Relaxed structures from a DFT study of Ni at the Σ5 (310)[001] symmetric tilt grain boundary in fcc Cu

They can include metastable forms and reference structures, such as a clean host or a free molecule. Learned potentials proposed many of the starting structures, and made any amorphous part.

A slab (Cu159Ni), relaxed in r2SCAN with the first 24 atoms held:
160
Lattice="7.1513 5.6536 0 -7.1513 5.6536 0 0 0 35.08" pbc="T T F"
Cu -0.896 1.426 16.55
Cu -4.472 7.081 16.55
Cu -0.896 7.08 16.55
Cu 2.679 7.08 16.55
Cu -2.684 3.153 16.962
Cu 0.891 3.153 16.962
Cu -2.684 8.807 16.962
Cu 0.891 8.807 16.962
Cu 0.891 0.918 18.105
Cu -4.472 4.739 18.09
Cu -0.896 4.739 18.09
Cu 2.679 4.74 18.09
Cu -2.684 6.572 18.105
Cu 0.891 6.572 18.105
Cu 4.467 6.572 18.105
Cu -0.896 10.393 18.09
Cu -2.684 3.146 19.253
Cu 0.891 3.147 19.253
Cu -2.684 8.8 19.253
Cu 0.891 8.8 19.253
Cu -0.896 1.416 19.671
Cu -4.472 7.071 19.671
Cu -0.896 7.07 19.671
Cu 2.679 7.07 19.671
Cu -4.465 4.873 6.497
Cu -0.89 4.873 6.497
Cu 2.686 4.873 6.497
Cu -0.89 10.527 6.497
Cu 0.898 0.873 7
Cu -2.677 6.527 7
Cu 0.898 6.527 7
Cu 4.474 6.527 7
Cu -0.89 2.56 7.476
Cu 2.686 2.56 7.477
Cu -0.89 8.214 7.477
Cu 2.686 8.214 7.476
Cu -2.678 4.226 8.012
Cu 0.898 4.226 8.012
Cu 4.474 4.226 8.012
Cu 0.898 9.88 8.012
Cu -4.466 5.981 8.636
Cu -0.89 5.981 8.635
Cu 2.685 5.981 8.635
Cu 6.261 5.981 8.635
Cu 0.897 2.027 9.193
Cu -2.679 7.681 9.193
Cu 0.897 7.681 9.193
Cu 4.473 7.681 9.193
Cu -4.467 3.709 9.75
Cu -0.892 3.709 9.75
Cu 2.684 3.71 9.75
Cu -0.892 9.363 9.75
Cu -6.255 5.392 10.312
Cu -2.68 5.392 10.312
Cu 0.896 5.392 10.312
Cu 4.472 5.392 10.312
Cu -0.892 1.436 10.883
Cu -4.467 7.09 10.884
Cu -0.892 7.089 10.883
Cu 2.684 7.089 10.883
Cu -2.68 3.132 11.453
Cu 0.895 3.132 11.454
Cu -2.68 8.786 11.454
Cu 0.895 8.786 11.454
Cu -4.468 4.827 12.017
Cu -0.892 4.827 12.018
Cu 2.683 4.827 12.018
Cu -0.892 10.48 12.018
Cu 0.895 0.862 12.578
Cu -2.681 6.515 12.578
Cu 0.895 6.515 12.578
Cu 4.471 6.516 12.578
Cu -0.894 2.562 13.144
Cu 2.682 2.562 13.145
Cu -0.893 8.215 13.145
Cu 2.682 8.215 13.144
Cu -2.683 4.26 13.718
Cu 0.893 4.261 13.718
Cu 4.469 4.261 13.719
Cu 0.893 9.914 13.718
Cu -4.471 5.954 14.285
Cu -0.896 5.954 14.285
Cu 2.68 5.954 14.285
Cu 6.256 5.954 14.285
Cu 0.892 1.977 14.824
Cu -2.684 7.631 14.824
Cu 0.892 7.631 14.824
Cu 4.468 7.631 14.825
Cu -4.472 3.717 15.403
Cu -0.896 3.718 15.403
Cu 2.679 3.718 15.404
Cu -0.896 9.371 15.403
Cu -6.259 5.379 16.005
Cu -2.684 5.379 16.005
Cu 0.892 5.379 16.005
Cu 4.468 5.379 16.006
Cu -6.261 5.373 20.2
Cu -2.685 5.372 20.199
Cu 0.891 5.373 20.2
Cu 4.467 5.373 20.2
Cu -4.472 3.712 20.801
Cu -0.897 3.712 20.801
Cu 2.679 3.712 20.803
Cu -0.896 9.365 20.803
Cu 0.893 1.969 21.393
Cu -2.683 7.623 21.393
Cu 0.892 7.623 21.393
Cu 4.468 7.624 21.393
Cu -4.469 5.944 21.932
Cu -0.895 5.944 21.932
Cu 2.682 5.945 21.931
Cu 6.257 5.944 21.932
Cu -2.682 4.255 22.489
Cu 0.893 4.255 22.487
Cu 4.469 4.254 22.489
Cu 0.895 9.909 22.487
Cu -0.894 2.559 23.066
Cu 2.682 2.559 23.068
Cu -0.894 8.212 23.069
Cu 2.682 8.213 23.066
Cu 0.895 0.859 23.637
Cu -2.682 6.513 23.637
Cu 0.891 6.513 23.637
Cu 4.469 6.513 23.636
Cu -4.47 4.82 24.196
Cu -0.895 4.821 24.196
Cu 2.679 4.822 24.192
Cu -0.892 10.475 24.192
Cu -2.682 3.126 24.763
Cu 0.892 3.124 24.76
Cu -2.683 8.779 24.763
Cu 0.895 8.777 24.761
Cu -0.891 1.438 25.331
Cu -4.466 7.093 25.335
Cu -0.898 7.092 25.336
Cu 2.68 7.092 25.332
Cu -6.255 5.408 25.893
Cu -2.681 5.414 25.893
Cu 0.893 5.408 25.893
Cu 4.47 5.411 25.885
Cu -4.468 3.708 26.443
Cu -0.891 3.708 26.443
Cu 2.686 3.703 26.433
Cu -0.894 9.356 26.433
Ni -2.679 7.618 27.024
Cu 0.9 1.95 27.069
Cu 0.894 7.603 27.07
Cu 4.473 7.606 27.065
Cu -4.446 5.946 27.597
Cu -0.912 5.945 27.598
Cu 2.687 5.936 27.599
Cu 6.256 5.935 27.599
Cu -2.679 4.247 28.081
Cu 0.902 4.245 28.075
Cu 4.472 4.238 28.055
Cu 0.893 9.899 28.074
Cu -0.891 2.594 28.578
Cu 2.719 2.576 28.561
Cu -0.926 8.231 28.561
Cu 2.684 8.248 28.578
